Relaxed structures from a DFT study of an adlayer of N(CH3)2 on Si-terminated C49-TiSi2(021) (axes a < c < b)

They can include metastable forms and reference structures, such as a clean host or a free molecule. Learned potentials proposed many of the starting structures, and made any amorphous part.

A slab (C16H48N8Si60Ti30), relaxed in rev-vdW-DF2 with the first 50 atoms held:
162
Lattice="11.7086 0 0 -1.6479 11.592 0 0 0 25" pbc="T T F"
Si 1.822 2.099 6
Si 10.859 4.418 6
Si 8.188 6.736 6
Si 5.517 9.055 6
Si 2.845 11.373 6
Si 8.806 2.053 6.371
Si 6.135 4.371 6.371
Si 3.464 6.689 6.371
Si 0.793 9.008 6.371
Si 9.83 11.326 6.371
Ti 7.108 0.096 7.026
Ti 4.437 2.414 7.026
Ti 1.766 4.732 7.026
Ti -0.906 7.051 7.026
Ti 8.132 9.369 7.026
Ti 11.299 2.226 7.299
Ti 8.627 4.544 7.299
Ti 5.956 6.863 7.299
Ti 3.285 9.181 7.299
Ti 0.614 11.499 7.299
Si 9.6 0.269 7.954
Si 6.929 2.587 7.954
Si 4.258 4.906 7.954
Si 1.586 7.224 7.954
Si -1.085 9.543 7.954
Si 4.876 0.222 8.325
Si 2.205 2.541 8.325
Si -0.466 4.859 8.325
Si 8.571 7.177 8.325
Si 5.9 9.496 8.325
Si 0.732 0.844 9.162
Si 9.77 3.162 9.162
Si 7.098 5.481 9.162
Si 4.427 7.799 9.162
Si 1.756 10.117 9.162
Si 7.717 0.797 9.533
Si 5.045 3.115 9.533
Si 2.374 5.434 9.533
Si -0.297 7.752 9.533
Si 8.74 10.07 9.533
Ti 3.347 1.158 10.188
Ti 0.676 3.477 10.188
Ti 9.713 5.795 10.188
Ti 7.042 8.114 10.188
Ti 4.371 10.432 10.188
Ti 10.209 0.97 10.46
Ti 7.538 3.289 10.46
Ti 4.866 5.607 10.46
Ti 2.195 7.926 10.46
Ti -0.476 10.244 10.46
Si 5.826 1.363 11.125
Si 9.56 8.291 11.146
Si 6.875 10.594 11.098
Si 3.19 3.676 11.169
Si 0.512 5.989 11.16
Si 1.111 1.232 11.477
Si 10.127 3.585 11.453
Si 7.448 5.907 11.476
Si 4.803 8.243 11.482
Si 2.106 10.549 11.488
Si 8.637 1.866 12.238
Si 6.006 4.226 12.36
Si 3.338 6.569 12.353
Si 0.668 8.871 12.368
Si 9.722 11.155 12.356
Si 4.956 11.12 12.705
Si 7.664 8.747 12.798
Si 3.896 1.859 12.93
Si 1.285 4.13 12.882
Si 10.283 6.436 12.918
Ti 11.185 2.084 13.191
Ti 8.516 4.438 13.241
Ti 5.85 6.783 13.274
Ti 3.217 9.127 13.275
Ti 0.526 11.385 13.353
Ti 7.482 11.289 13.526
Ti 6.466 2.024 13.641
Ti 1.154 6.732 13.648
Ti 3.856 4.471 13.7
Ti 10.186 9.004 13.678
Si 5.709 9.295 14.075
Si 10.97 4.424 14.177
Si 3.118 11.551 14.21
Si 1.833 2.163 14.31
Si 8.251 6.892 14.269
Si 8.94 2.16 14.5
Si 6.34 4.459 14.856
Si 3.569 6.979 14.859
Si 0.886 9.116 14.891
Si 9.788 11.441 14.882
N 5.758 0.839 15.503
H 2.257 4.763 15.59
H 1.14 6.248 15.692
H 7.703 9.413 15.738
H 5.845 11.195 15.686
H 3.879 3.941 15.755
H -0.565 6.864 15.771
H 4.051 1.952 15.949
N -0.401 4.75 15.853
N 8.739 7.56 15.854
N 2.14 2.697 15.954
C 2.794 3.957 16.106
C 0.102 6.06 16.119
C 6.779 0.157 16.31
H 5.479 8.666 16.307
C 4.954 1.612 16.451
H 9.299 5.626 16.488
C 8.197 8.767 16.476
H 2.911 10.356 16.457
H 9.346 1.138 16.572
H 8.511 3.376 16.609
N 6.663 4.383 16.623
N 3.872 7.341 16.604
N 11.208 0.157 16.653
H 11.029 2.841 16.663
N 1.155 9.246 16.659
H 5.525 2.478 16.802
H 2.229 0.828 16.892
H 7.326 0.917 16.882
C 8.965 6.577 16.913
H 9.008 9.34 16.933
C -0.506 3.873 16.995
H 4.934 5.444 17.049
H 4.675 11.044 17.028
C 2.052 1.879 17.143
C 5.023 8.06 17.101
H 2.891 4.246 17.161
H 0.255 6.198 17.195
C 2.214 10.037 17.239
H -0.406 10.755 17.197
C 9.968 0.567 17.272
H 4.674 0.991 17.318
C 7.721 3.681 17.308
H -0.668 8.4 17.296
H 7.478 8.505 17.27
H 2.211 6.304 17.395
H 8.024 6.409 17.464
H 5.805 7.385 17.495
H 1.073 1.958 17.632
H 0.431 3.886 17.575
C 5.691 4.86 17.576
H 9.715 6.934 17.641
H 7.721 11.291 17.625
H 10.39 4.176 17.683
C 3.106 6.828 17.725
C 0.318 8.665 17.694
C -1.319 11.132 17.66
H 7.346 2.774 17.828
H 1.813 10.933 17.756
H 2.822 2.18 17.873
H 4.737 8.741 17.926
H 2.788 9.474 17.994
H 5.198 4.027 18.126
H 8.174 4.32 18.091
H 10.171 1.204 18.158
H 0.768 7.772 18.157
H 9.868 10.296 18.166
H 6.167 5.497 18.348
H 3.693 6.13 18.355
H 2.803 7.646 18.401
H 0.589 0.252 18.467
H 0.169 9.382 18.52

A slab (C18H54N9Si60Ti30), relaxed in rev-vdW-DF2 with the first 50 atoms held:
171
Lattice="11.7086 0 0 -1.6479 11.592 0 0 0 25" pbc="T T F"
Si 1.822 2.099 6
Si 10.859 4.418 6
Si 8.188 6.736 6
Si 5.517 9.055 6
Si 2.845 11.373 6
Si 8.806 2.053 6.371
Si 6.135 4.371 6.371
Si 3.464 6.689 6.371
Si 0.793 9.008 6.371
Si 9.83 11.326 6.371
Ti 7.108 0.096 7.026
Ti 4.437 2.414 7.026
Ti 1.766 4.732 7.026
Ti -0.906 7.051 7.026
Ti 8.132 9.369 7.026
Ti 11.299 2.226 7.299
Ti 8.627 4.544 7.299
Ti 5.956 6.863 7.299
Ti 3.285 9.181 7.299
Ti 0.614 11.499 7.299
Si 9.6 0.269 7.954
Si 6.929 2.587 7.954
Si 4.258 4.906 7.954
Si 1.586 7.224 7.954
Si -1.085 9.543 7.954
Si 4.876 0.222 8.325
Si 2.205 2.541 8.325
Si -0.466 4.859 8.325
Si 8.571 7.177 8.325
Si 5.9 9.496 8.325
Si 0.732 0.844 9.162
Si 9.77 3.162 9.162
Si 7.098 5.481 9.162
Si 4.427 7.799 9.162
Si 1.756 10.117 9.162
Si 7.717 0.797 9.533
Si 5.045 3.115 9.533
Si 2.374 5.434 9.533
Si -0.297 7.752 9.533
Si 8.74 10.07 9.533
Ti 3.347 1.158 10.188
Ti 0.676 3.477 10.188
Ti 9.713 5.795 10.188
Ti 7.042 8.114 10.188
Ti 4.371 10.432 10.188
Ti 10.209 0.97 10.46
Ti 7.538 3.289 10.46
Ti 4.866 5.607 10.46
Ti 2.195 7.926 10.46
Ti -0.476 10.244 10.46
Si 5.863 1.334 11.147
Si 0.515 5.973 11.134
Si 9.509 8.292 11.127
Si 6.859 10.625 11.141
Si 3.189 3.678 11.157
Si 2.127 10.544 11.427
Si 1.081 1.243 11.464
Si 10.126 3.579 11.472
Si 7.458 5.905 11.465
Si 4.798 8.218 11.492
Si 0.629 8.819 12.239
Si 8.657 1.912 12.29
Si 3.355 6.559 12.35
Si 6.035 4.239 12.364
Si 9.714 11.156 12.433
Si 3.943 1.894 12.827
Si 1.245 4.143 12.839
Si 10.325 6.4 12.811
Si 7.526 8.823 12.809
Si 4.96 11.031 12.949
Ti 3.135 9.121 13.233
Ti 0.569 11.378 13.201
Ti 11.228 2.099 13.275
Ti 8.528 4.481 13.287
Ti 5.886 6.733 13.319
Ti 7.455 11.461 13.547
Ti 6.517 2.095 13.593
Ti 1.19 6.683 13.61
Ti 10.149 8.883 13.584
Ti 3.919 4.487 13.67
Si 8.328 6.929 14.128
Si 10.912 4.462 14.244
Si 2.89 11.59 14.158
Si 1.944 2.27 14.254
Si 5.328 8.917 14.548
Si 0.858 9.145 14.501
Si 8.978 2.329 14.694
Si 6.384 4.516 14.934
Si 3.568 7.052 14.851
Si 0.589 0.393 15.024
H 9.368 10.064 15.021
H 6.823 0.756 15.299
H 1.64 5.261 15.369
N 9.231 7.96 15.364
H 4.362 3.132 15.514
H 7.747 9.461 15.464
H 6.554 11.339 15.515
H 3.408 4.705 15.618
H 6.026 2.33 15.727
H 0.576 6.696 15.734
C 8.81 9.295 15.652
H 8.354 11.554 15.676
N 4.809 0.564 15.791
N 2.309 2.874 15.861
N -0.317 4.761 15.907
C 6.059 1.227 15.955
C 3.5 3.628 15.991
C 0.814 5.63 16.012
C 9.022 0.196 16.15
H 10.252 6.378 16.187
N 8.909 1.604 16.336
N 5.686 9.213 16.258
H 6.946 7.556 16.366
C 10.001 7.398 16.461
H 2.923 0.366 16.627
N 3.272 7.261 16.626
H -0.783 7.97 16.614
H 2.224 9.084 16.614
H 4.067 10.483 16.596
H 8.114 5.957 16.668
H 9.069 9.583 16.676
H 0.325 9.947 16.675
H 0.535 2.49 16.836
H 9.624 4.173 16.802
N 6.594 4.523 16.798
N -1.08 11.524 16.756
C 3.955 0.51 16.948
H 6.456 1.157 16.972
H 3.757 3.795 17.036
H 1.221 5.696 17.031
C 6.478 8.29 17.026
C 1.558 2.764 17.078
C 10.641 4.437 17.099
C 4.877 10.007 17.149
H 7.32 11.22 17.087
H 4.68 5.826 17.156
C 2.342 8.187 17.236
H 10.835 1.327 17.355
C 7.526 5.438 17.427
H 9.417 7.408 17.399
H 1.335 7.757 17.421
C -0.324 10.462 17.393
H 3.996 1.456 17.511
H 5.387 2.937 17.587
H 8.108 3.047 17.578
H 1.542 3.728 17.615
C 3.842 6.37 17.606
H 7.265 8.799 17.625
C 8.589 2.076 17.666
H 11.056 3.598 17.677
H 5.843 7.754 17.745
H 5.467 10.788 17.67
H 2.593 11.294 17.656
C 11.43 0.519 17.777
H 1.978 2.013 17.774
H 10.579 5.295 17.792
C 5.915 3.836 17.897
H 4.453 9.371 17.943
H -1 9.715 17.854
H 3.106 5.639 18.013
H 8.224 4.902 18.099
H 7.011 6.176 18.069
H 7.889 1.392 18.18
H 2.72 8.512 18.223
H 0.302 10.862 18.213
H 9.1 11.356 18.218
H 9.467 2.179 18.332
H 5.205 4.492 18.439
H 4.219 6.932 18.485
H 0.333 0.912 18.612
H 6.651 3.526 18.662

A slab (C18H54N9Si60Ti30), relaxed in rev-vdW-DF2 with the first 50 atoms held:
171
Lattice="11.7086 0 0 -1.6479 11.592 0 0 0 25" pbc="T T F"
Si 1.822 2.099 6
Si 10.859 4.418 6
Si 8.188 6.736 6
Si 5.517 9.055 6
Si 2.845 11.373 6
Si 8.806 2.053 6.371
Si 6.135 4.371 6.371
Si 3.464 6.689 6.371
Si 0.793 9.008 6.371
Si 9.83 11.326 6.371
Ti 7.108 0.096 7.026
Ti 4.437 2.414 7.026
Ti 1.766 4.732 7.026
Ti -0.906 7.051 7.026
Ti 8.132 9.369 7.026
Ti 11.299 2.226 7.299
Ti 8.627 4.544 7.299
Ti 5.956 6.863 7.299
Ti 3.285 9.181 7.299
Ti 0.614 11.499 7.299
Si 9.6 0.269 7.954
Si 6.929 2.587 7.954
Si 4.258 4.906 7.954
Si 1.586 7.224 7.954
Si -1.085 9.543 7.954
Si 4.876 0.222 8.325
Si 2.205 2.541 8.325
Si -0.466 4.859 8.325
Si 8.571 7.177 8.325
Si 5.9 9.496 8.325
Si 0.732 0.844 9.162
Si 9.77 3.162 9.162
Si 7.098 5.481 9.162
Si 4.427 7.799 9.162
Si 1.756 10.117 9.162
Si 7.717 0.797 9.533
Si 5.045 3.115 9.533
Si 2.374 5.434 9.533
Si -0.297 7.752 9.533
Si 8.74 10.07 9.533
Ti 3.347 1.158 10.188
Ti 0.676 3.477 10.188
Ti 9.713 5.795 10.188
Ti 7.042 8.114 10.188
Ti 4.371 10.432 10.188
Ti 10.209 0.97 10.46
Ti 7.538 3.289 10.46
Ti 4.866 5.607 10.46
Ti 2.195 7.926 10.46
Ti -0.476 10.244 10.46
Si 0.488 5.987 11.147
Si 5.85 1.353 11.171
Si 3.171 3.648 11.152
Si 9.564 8.288 11.161
Si 6.875 10.617 11.156
Si 4.791 8.239 11.427
Si 1.096 1.27 11.478
Si 10.124 3.562 11.479
Si 7.471 5.884 11.459
Si 2.117 10.56 11.472
Si 3.3 6.515 12.227
Si 6.002 4.227 12.327
Si 9.717 11.163 12.327
Si 8.685 1.886 12.368
Si 0.706 8.885 12.357
Si 7.641 8.733 12.838
Si 3.912 1.798 12.941
Si 1.172 4.17 12.863
Si 10.252 6.439 12.886
Si 4.92 11.162 12.917
Ti 5.84 6.772 13.159
Ti 3.2 9.07 13.206
Ti 11.198 2.106 13.273
Ti 8.508 4.389 13.267
Ti 0.519 11.416 13.283
Ti 3.828 4.421 13.561
Ti 1.159 6.718 13.594
Ti 10.301 9.04 13.641
Ti 7.575 11.305 13.643
Ti 6.506 2.166 13.668
Si 5.563 9.175 14.123
Si 1.891 2.368 14.276
Si 10.79 4.476 14.325
Si 8.126 6.755 14.281
Si 2.903 11.318 14.401
Si 3.636 6.859 14.484
Si 6.298 4.717 14.829
Si 10.002 11.522 14.766
Si 8.966 2.048 14.939
Si 1.103 9.069 14.93
H 4.987 2.316 15.182
H 1.478 5.277 15.328
H 10.582 7.68 15.34
H 7.978 9.753 15.287
H 4.061 3.858 15.537
H 6.659 1.686 15.633
H 9.671 9.259 15.609
H 7.087 11.32 15.615
H 0.645 6.866 15.744
N 8.55 7.431 15.843
N 5.969 9.502 15.782
C 5.558 1.683 15.899
N 2.117 3.018 15.908
N -0.519 5.087 15.92
C 9.761 8.167 15.912
C 7.184 10.222 15.894
N 5.006 0.367 15.995
C 0.732 5.774 15.977
H 2.267 0.898 16.29
C 3.255 3.78 16.305
H 0.692 10.776 16.492
N -1.279 11.574 16.497
H 2.984 4.796 16.623
N 6.132 4.881 16.623
H 3.178 7.703 16.603
H 4.122 9.593 16.726
C 1.778 0.065 16.808
N 8.96 1.818 16.762
H 0.424 2.188 16.808
H 4.571 6.288 16.758
H 6.742 7.229 16.821
N 1.345 8.729 16.764
H 7.373 0.408 16.876
H 5.526 2.223 16.851
H 9.336 5.027 16.9
H 10.126 8.243 16.938
H 7.553 10.255 16.919
H 7.661 3.506 16.978
H 1.164 5.757 16.99
C 5.155 9.337 16.956
C 1.257 2.845 17.058
H 10.538 3.11 17.148
C 10.358 5.376 17.065
C 7.781 7.426 17.059
H 3.777 3.303 17.161
H 10.329 6.451 17.276
C 4.643 0.008 17.357
H 0.872 3.81 17.421
C 5.199 5.663 17.404
C 2.444 8.002 17.358
H 5.179 8.312 17.358
H 2.472 10.64 17.377
H 10.24 0.096 17.455
C 8 1.033 17.517
C 6.97 4.145 17.534
H 7.837 8.404 17.566
H -0.461 9.514 17.55
C 9.59 11.299 17.642
C 9.79 2.546 17.696
H 3.989 0.78 17.805
H 8.14 6.672 17.787
H 5.502 10.004 17.76
H 1.911 0.19 17.892
H 1.824 2.395 17.899
H 2.095 7.088 17.88
C 0.414 8.951 17.856
H 9.501 10.224 17.91
H 10.768 4.901 17.979
H 4.549 5.02 18.026
H 3.887 11.525 18.003
H 7.34 1.671 18.134
H 5.73 6.317 18.123
H 2.958 8.608 18.133
H 8.521 0.365 18.235
H 6.359 3.517 18.219
H 7.546 4.824 18.196
H 9.198 3.24 18.321
H 0.084 7.984 18.296
H 10.303 1.868 18.4
H 11.642 0.216 18.535
H 0.899 9.517 18.681

A slab (C18H54N9Si60Ti30), relaxed in rev-vdW-DF2 with the first 50 atoms held:
171
Lattice="11.7086 0 0 -1.6479 11.592 0 0 0 25" pbc="T T F"
Si 1.822 2.099 6
Si 10.859 4.418 6
Si 8.188 6.736 6
Si 5.517 9.055 6
Si 2.845 11.373 6
Si 8.806 2.053 6.371
Si 6.135 4.371 6.371
Si 3.464 6.689 6.371
Si 0.793 9.008 6.371
Si 9.83 11.326 6.371
Ti 7.108 0.096 7.026
Ti 4.437 2.414 7.026
Ti 1.766 4.732 7.026
Ti -0.906 7.051 7.026
Ti 8.132 9.369 7.026
Ti 11.299 2.226 7.299
Ti 8.627 4.544 7.299
Ti 5.956 6.863 7.299
Ti 3.285 9.181 7.299
Ti 0.614 11.499 7.299
Si 9.6 0.269 7.954
Si 6.929 2.587 7.954
Si 4.258 4.906 7.954
Si 1.586 7.224 7.954
Si -1.085 9.543 7.954
Si 4.876 0.222 8.325
Si 2.205 2.541 8.325
Si -0.466 4.859 8.325
Si 8.571 7.177 8.325
Si 5.9 9.496 8.325
Si 0.732 0.844 9.162
Si 9.77 3.162 9.162
Si 7.098 5.481 9.162
Si 4.427 7.799 9.162
Si 1.756 10.117 9.162
Si 7.717 0.797 9.533
Si 5.045 3.115 9.533
Si 2.374 5.434 9.533
Si -0.297 7.752 9.533
Si 8.74 10.07 9.533
Ti 3.347 1.158 10.188
Ti 0.676 3.477 10.188
Ti 9.713 5.795 10.188
Ti 7.042 8.114 10.188
Ti 4.371 10.432 10.188
Ti 10.209 0.97 10.46
Ti 7.538 3.289 10.46
Ti 4.866 5.607 10.46
Ti 2.195 7.926 10.46
Ti -0.476 10.244 10.46
Si 5.863 1.33 11.148
Si 0.515 5.958 11.136
Si 9.508 8.292 11.125
Si 6.863 10.621 11.132
Si 3.187 3.676 11.159
Si 2.126 10.548 11.426
Si 1.078 1.262 11.484
Si 10.138 3.591 11.479
Si 7.475 5.89 11.471
Si 4.814 8.225 11.489
Si 0.625 8.835 12.224
Si 8.659 1.924 12.292
Si 3.362 6.573 12.327
Si 6.046 4.238 12.362
Si 9.72 11.182 12.46
Si 3.944 1.879 12.839
Si 10.329 6.415 12.804
Si 7.529 8.819 12.799
Si 1.285 4.136 12.907
Si 4.971 11.025 12.915
Ti 3.15 9.115 13.217
Ti 0.571 11.374 13.215
Ti 11.218 2.16 13.327
Ti 8.578 4.471 13.325
Ti 5.895 6.723 13.305
Ti 1.173 6.726 13.526
Ti 7.445 11.46 13.533
Ti 6.485 2.085 13.589
Ti 3.88 4.503 13.642
Ti 10.146 8.882 13.585
Si 8.328 6.912 14.122
Si 2.917 11.537 14.128
Si 2.022 2.187 14.334
Si -0.618 4.61 14.338
Si 0.861 9.118 14.491
Si 5.323 8.861 14.589
Si 8.928 2.286 14.695
Si 3.551 7.037 14.834
Si 6.346 4.482 14.913
Si 0.54 0.4 15.005
H 9.368 10.034 15.014
H 6.829 0.853 15.311
H 2.554 4.741 15.272
N 9.225 7.926 15.352
H 7.745 9.424 15.443
H 6.485 11.278 15.442
H 4.225 3.929 15.488
H 8.298 11.525 15.545
H 5.729 2.283 15.606
C 8.807 9.26 15.636
N 4.864 0.349 15.794
C 5.975 1.228 15.917
C 3.152 4.002 15.859
N 2.554 2.712 15.953
H 1.307 6.057 16.029
C 8.973 0.123 16.066
N -0.316 4.698 16.09
H 10.205 6.32 16.197
N 8.851 1.513 16.323
N 5.75 9.11 16.292
H 6.945 7.394 16.355
C 9.972 7.35 16.457
H 2.349 9.202 16.517
H 2.996 0.015 16.606
H 9.564 3.814 16.589
N 3.283 7.316 16.604
H -0.798 7.899 16.601
C 0.669 5.52 16.748
H 9.061 9.548 16.66
H 0.126 9.847 16.68
H 4.311 10.557 16.686
N -1.183 11.506 16.724
N 6.446 4.449 16.758
H 3.278 4.469 16.833
H 8.102 5.733 16.819
C 4.007 0.247 16.944
H 6.346 1.305 16.942
C 6.552 8.163 17.026
H 7.332 11.1 16.972
C 10.463 4.197 17.077
C 2.354 8.292 17.134
C 1.886 2.5 17.226
H 0.837 2.815 17.205
H 4.688 5.926 17.249
H 1.313 7.925 17.207
C 5.027 9.94 17.226
H 10.841 1.425 17.259
H 4.866 3.099 17.256
H 1.316 4.925 17.411
H 0.184 6.268 17.401
H 9.381 7.387 17.391
C -0.47 10.434 17.39
H 3.975 1.2 17.488
H 1.922 1.454 17.524
C 7.413 5.23 17.502
H 7.935 2.844 17.627
H 7.394 8.652 17.561
C 11.358 0.582 17.717
C 8.487 1.907 17.668
H 10.902 3.405 17.707
C 5.615 3.738 17.725
C 3.856 6.513 17.653
H 2.691 11.06 17.66
H 10.159 5.007 17.768
H 5.949 7.677 17.802
H 5.704 10.594 17.814
H -1.173 9.75 17.906
H 2.408 3.081 18.006
H 4.498 9.318 17.966
H 7.84 1.149 18.143
H 3.119 5.834 18.138
H 6.923 5.981 18.15
H 8.011 4.597 18.186
H 2.656 8.586 18.155
H 0.2 10.832 18.178
H 8.965 11.483 18.161
H 9.352 2.047 18.344
H 6.229 3.095 18.386
H 5.091 4.437 18.407
H 4.243 7.147 18.476
H 0.271 0.942 18.561

A slab (C18H54N9Si60Ti30), relaxed in rev-vdW-DF2 with the first 50 atoms held:
171
Lattice="11.7086 0 0 -1.6479 11.592 0 0 0 25" pbc="T T F"
Si 1.822 2.099 6
Si 10.859 4.418 6
Si 8.188 6.736 6
Si 5.517 9.055 6
Si 2.845 11.373 6
Si 8.806 2.053 6.371
Si 6.135 4.371 6.371
Si 3.464 6.689 6.371
Si 0.793 9.008 6.371
Si 9.83 11.326 6.371
Ti 7.108 0.096 7.026
Ti 4.437 2.414 7.026
Ti 1.766 4.732 7.026
Ti -0.906 7.051 7.026
Ti 8.132 9.369 7.026
Ti 11.299 2.226 7.299
Ti 8.627 4.544 7.299
Ti 5.956 6.863 7.299
Ti 3.285 9.181 7.299
Ti 0.614 11.499 7.299
Si 9.6 0.269 7.954
Si 6.929 2.587 7.954
Si 4.258 4.906 7.954
Si 1.586 7.224 7.954
Si -1.085 9.543 7.954
Si 4.876 0.222 8.325
Si 2.205 2.541 8.325
Si -0.466 4.859 8.325
Si 8.571 7.177 8.325
Si 5.9 9.496 8.325
Si 0.732 0.844 9.162
Si 9.77 3.162 9.162
Si 7.098 5.481 9.162
Si 4.427 7.799 9.162
Si 1.756 10.117 9.162
Si 7.717 0.797 9.533
Si 5.045 3.115 9.533
Si 2.374 5.434 9.533
Si -0.297 7.752 9.533
Si 8.74 10.07 9.533
Ti 3.347 1.158 10.188
Ti 0.676 3.477 10.188
Ti 9.713 5.795 10.188
Ti 7.042 8.114 10.188
Ti 4.371 10.432 10.188
Ti 10.209 0.97 10.46
Ti 7.538 3.289 10.46
Ti 4.866 5.607 10.46
Ti 2.195 7.926 10.46
Ti -0.476 10.244 10.46
Si 0.519 5.944 11.14
Si 9.508 8.306 11.149
Si 5.846 1.332 11.164
Si 3.187 3.672 11.163
Si 6.867 10.621 11.15
Si 2.134 10.525 11.423
Si 1.093 1.266 11.467
Si 10.106 3.587 11.474
Si 7.463 5.915 11.488
Si 4.824 8.229 11.509
Si 0.616 8.805 12.226
Si 8.631 1.894 12.3
Si 3.378 6.568 12.342
Si 9.731 11.175 12.335
Si 6.038 4.268 12.386
Si 3.856 1.87 12.847
Si 10.312 6.445 12.824
Si 1.29 4.047 12.929
Si 7.562 8.866 12.86
Si 5.013 11.025 12.945
Ti 11.155 2.1 13.241
Ti 3.146 9.094 13.239
Ti 0.558 11.324 13.169
Ti 8.547 4.471 13.324
Ti 5.901 6.774 13.393
Ti 1.164 6.671 13.524
Ti 6.459 2.096 13.579
Ti 10.136 9.015 13.611
Ti 7.595 11.436 13.587
Ti 3.88 4.472 13.667
Si 2.926 11.533 14.089
Si 11.013 4.527 14.236
Si 8.38 6.986 14.186
Si 1.693 1.931 14.389
Si 0.891 9.086 14.491
Si 8.928 2.275 14.701
Si 5.12 8.833 14.816
Si 3.471 6.91 14.867
Si -1.454 11.487 14.89
Si 6.323 4.545 14.971
H 6.78 0.964 15.328
H 4.119 3.087 15.255
N 9.282 8.013 15.425
H 2.965 4.506 15.5
H 6.31 11.263 15.482
H 5.677 2.389 15.563
H -0.854 6.661 15.59
H 8.139 11.343 15.577
N 4.807 0.427 15.746
H 1.427 5.61 15.829
C 5.893 1.33 15.892
N 2.211 2.549 15.945
C 3.279 3.48 15.868
H 7.546 9.114 15.89
N -0.391 4.565 15.965
C 8.819 0.07 16.079
C 10.304 7.349 16.222
N 8.799 1.481 16.31
C 8.506 8.847 16.336
H 2.893 0.139 16.485
H 9.371 4.022 16.483
N 5.363 9.133 16.544
C 0.702 5.256 16.58
N 3.154 7.079 16.634
H -0.708 8.084 16.631
H 2.427 9.045 16.614
H 9.067 9.755 16.565
H 6.108 7.19 16.74
H 0.267 9.838 16.732
N -1.24 11.32 16.707
N 6.549 4.553 16.821
H 8.035 6.047 16.755
C 3.909 0.272 16.861
H 6.241 1.433 16.922
H 3.695 3.684 16.852
H 4.54 11.021 16.896
C 10.346 4.184 16.954
H 7.176 11.082 17.004
H 9.847 6.802 17.066
H 10.7 1.164 17.232
H 4.419 5.542 17.18
H 0.364 6.131 17.166
C 2.368 8.133 17.225
C 1.647 2.353 17.262
H 0.572 2.547 17.274
H 1.222 4.606 17.289
H 8.341 8.294 17.271
H 1.299 7.87 17.351
C 5.839 8.047 17.364
C 4.923 10.172 17.445
C -0.415 10.361 17.413
H 3.92 1.175 17.491
H 10.636 3.272 17.502
C 7.485 5.442 17.485
H 2.521 11.009 17.511
H 1.812 1.341 17.645
H 8.117 2.933 17.634
H 5.201 3.054 17.552
C 3.558 6.077 17.588
C 11.251 0.343 17.691
C 8.459 1.9 17.655
H 10.236 4.982 17.71
C 5.862 3.845 17.901
H 2.768 5.353 17.852
H -1.035 9.61 17.944
H 2.127 3.044 17.975
H 6.7 8.36 17.979
H 7.655 1.278 18.086
H 8.21 4.874 18.096
H 5.062 7.749 18.076
H 4.136 9.797 18.122
H 5.751 10.495 18.108
H 8.888 11.204 18.126
H 6.969 6.113 18.195
H 2.752 8.37 18.236
H 0.19 10.867 18.193
H 9.31 1.831 18.361
H 0.128 0.73 18.548
H 5.275 4.537 18.536
H 3.861 6.537 18.547
H 6.59 3.38 18.592
